Relaxed structures: Fm-3m Au(111) on I4/mcm Ta2Ni(110)

3 cells of Au(111) on 1 of Ta2Ni(110), with [11-2] along [001]; the film is strained by +0.0% and −4.1% in the plane and +2.7% along its normal. The learned potential PET-MAD placed the film on the substrate, for up to three pairs of terminations. DFT then relaxed up to 6 Å on each side of the interface, with the rest of the substrate held and the rest of the film rigid, and the same atoms of each slab alone.

The interface (15 Au, 6 Ni and 12 Ta atoms), relaxed in r2SCAN+rVV10:
33
Lattice="4.8313 0 0 2.4157 4.3605 0 0 0 38.4" pbc="T T F"
Ta 2.413 2.184 7.469
Ni 1.205 0.002 7.925
Ni 3.621 0.003 7.924
Ta 4.829 2.182 8.802
Ta 2.414 0.795 10.134
Ta 2.411 3.567 10.136
Ta 4.832 2.181 11.512
Ni 1.208 0 12.282
Ni 3.624 0 12.282
Ta 2.416 2.18 13.076
Ta 4.827 0.798 14.457
Ta 4.833 3.567 14.457
Ta 2.413 2.182 15.862
Ni 3.62 4.352 16.63
Ni 6.03 4.353 16.633
Ta 4.83 2.154 17.512
Ta 2.417 0.869 18.7
Ta 2.396 3.544 18.752
Au 4.758 2.978 20.217
Au 4.697 0.369 21.205
Au 2.303 1.898 21.25
Au 1.586 0.409 23.557
Au 4.011 1.898 23.576
Au 6.396 3.34 23.613
Au 3.248 0.438 26.027
Au 5.663 1.891 26.027
Au 3.248 3.345 26.027
Au 4.86 0.432 28.47
Au 2.445 1.886 28.47
Au 4.86 3.339 28.47
Au 1.647 0.433 30.977
Au 4.062 1.887 30.977
Au 6.478 3.34 30.977

The slab of I4/mcm Ta2Ni(110) alone (6 Ni and 12 Ta atoms), relaxed in r2SCAN+rVV10:
18
Lattice="4.8313 0 0 2.4157 4.3605 0 0 0 25.6" pbc="T T F"
Ta 2.413 2.184 7.222
Ni 1.205 0.002 7.678
Ni 3.621 0.003 7.677
Ta 4.829 2.182 8.555
Ta 2.414 0.795 9.887
Ta 2.411 3.567 9.889
Ta 4.832 2.181 11.265
Ni 1.208 0 12.035
Ni 3.624 0 12.035
Ta 2.416 2.18 12.829
Ta 4.828 0.796 14.213
Ta 4.834 3.564 14.213
Ta 2.416 2.18 15.633
Ni 3.623 4.36 16.372
Ni 6.039 4.36 16.377
Ta 4.831 2.18 17.406
Ta 2.407 0.823 18.444
Ta 2.424 3.535 18.445

The strained slab of Fm-3m Au(111) alone (15 Au atoms), relaxed in r2SCAN+rVV10:
15
Lattice="4.8313 0 0 2.4157 4.3605 0 0 0 23.04" pbc="T T F"
Au 4.739 0.459 6.614
Au 2.323 1.913 6.614
Au 4.739 3.366 6.615
Au 1.556 0.453 9.101
Au 3.971 1.906 9.101
Au 6.387 3.36 9.101
Au 3.192 0.44 11.523
Au 5.608 1.893 11.523
Au 3.192 3.347 11.523
Au 4.805 0.434 13.966
Au 2.389 1.887 13.966
Au 4.805 3.341 13.966
Au 1.591 0.435 16.473
Au 4.007 1.889 16.473
Au 6.423 3.342 16.473

The interface (15 Au, 6 Ni and 12 Ta atoms), relaxed in r2SCAN+rVV10:
33
Lattice="4.8313 0 0 2.4157 4.3605 0 0 0 38.4" pbc="T T F"
Ta 4.834 2.179 7.315
Ta 2.419 0.768 8.446
Ta 2.418 3.586 8.448
Ta 4.83 2.18 9.861
Ni 1.211 0 10.607
Ni 6.041 4.358 10.606
Ta 2.416 2.181 11.441
Ta 4.831 0.794 12.791
Ta 4.831 3.567 12.791
Ta 2.416 2.18 14.178
Ni 1.207 0 14.969
Ni 6.038 4.36 14.97
Ta 4.83 2.18 15.785
Ta 2.406 0.789 17.114
Ta 2.42 3.571 17.117
Ta 4.828 2.175 18.589
Ni 3.619 4.357 19.262
Ni 6.032 4.358 19.264
Au 2.413 2.178 19.988
Au 4.83 0.811 21.381
Au 4.821 3.55 21.384
Au 1.685 0.743 23.668
Au 4.067 2.182 23.741
Au 6.514 3.621 23.672
Au 3.317 0.716 26.132
Au 5.732 2.169 26.132
Au 3.317 3.623 26.132
Au 4.929 0.71 28.575
Au 2.513 2.163 28.575
Au 4.929 3.617 28.575
Au 1.716 0.711 31.082
Au 4.131 2.164 31.082
Au 6.547 3.618 31.082

The slab of I4/mcm Ta2Ni(110) alone (6 Ni and 12 Ta atoms), relaxed in r2SCAN+rVV10:
18
Lattice="4.8313 0 0 2.4157 4.3605 0 0 0 25.6" pbc="T T F"
Ta 4.834 2.179 6.856
Ta 2.419 0.768 7.987
Ta 2.418 3.586 7.989
Ta 4.83 2.18 9.402
Ni 1.211 0 10.148
Ni 6.041 4.358 10.147
Ta 2.416 2.181 10.982
Ta 4.831 0.794 12.332
Ta 4.831 3.567 12.332
Ta 2.416 2.18 13.719
Ni 1.208 0 14.508
Ni 3.624 0 14.51
Ta 4.831 2.18 15.308
Ta 2.412 0.792 16.661
Ta 2.418 3.568 16.661
Ta 4.834 2.18 17.991
Ni 3.62 0.003 18.751
Ni 3.62 4.358 18.76

The interface (15 Au, 6 Ni and 12 Ta atoms), relaxed in r2SCAN+rVV10:
33
Lattice="4.8313 0 0 2.4157 4.3605 0 0 0 38.4" pbc="T T F"
Ta 2.418 0.849 7.609
Ta 2.416 3.518 7.61
Ta 4.832 2.183 8.624
Ni 1.209 0.001 9.652
Ni 6.04 4.36 9.652
Ta 2.414 2.181 10.371
Ta 4.832 0.805 11.804
Ta 4.83 3.561 11.805
Ta 2.416 2.18 13.152
Ni 1.208 0 13.946
Ni 3.623 0 13.946
Ta 4.83 2.18 14.707
Ta 2.413 0.792 16.165
Ta 2.416 3.572 16.163
Ta 4.828 2.181 17.397
Ni 1.207 0.004 18.434
Ni 3.621 0.005 18.448
Ta 2.411 2.187 18.837
Au 4.82 2.189 20.231
Au 2.395 0.676 21.081
Au 2.396 3.704 21.08
Au 1.565 2.193 23.369
Au 4.008 0.765 23.464
Au 4.007 3.629 23.469
Au 0.811 0.736 25.879
Au 3.227 2.189 25.879
Au 5.642 3.643 25.879
Au 2.423 0.73 28.322
Au 4.839 2.184 28.322
Au 2.423 3.637 28.322
Au 4.041 0.731 30.828
Au 1.625 2.185 30.828
Au 4.041 3.638 30.828

The slab of I4/mcm Ta2Ni(110) alone (6 Ni and 12 Ta atoms), relaxed in r2SCAN+rVV10:
18
Lattice="4.8313 0 0 2.4157 4.3605 0 0 0 25.6" pbc="T T F"
Ta 2.418 0.849 7.221
Ta 2.416 3.518 7.222
Ta 4.832 2.183 8.236
Ni 1.209 0.001 9.264
Ni 6.04 4.36 9.264
Ta 2.414 2.181 9.983
Ta 4.832 0.805 11.416
Ta 4.83 3.561 11.417
Ta 2.416 2.18 12.764
Ni 1.208 0 13.558
Ni 3.623 0 13.558
Ta 4.831 2.18 14.345
Ta 2.414 0.798 15.752
Ta 2.417 3.562 15.752
Ta 4.83 2.18 17.08
Ni 1.208 0.001 17.96
Ni 3.623 0 17.963
Ta 2.415 2.182 18.449
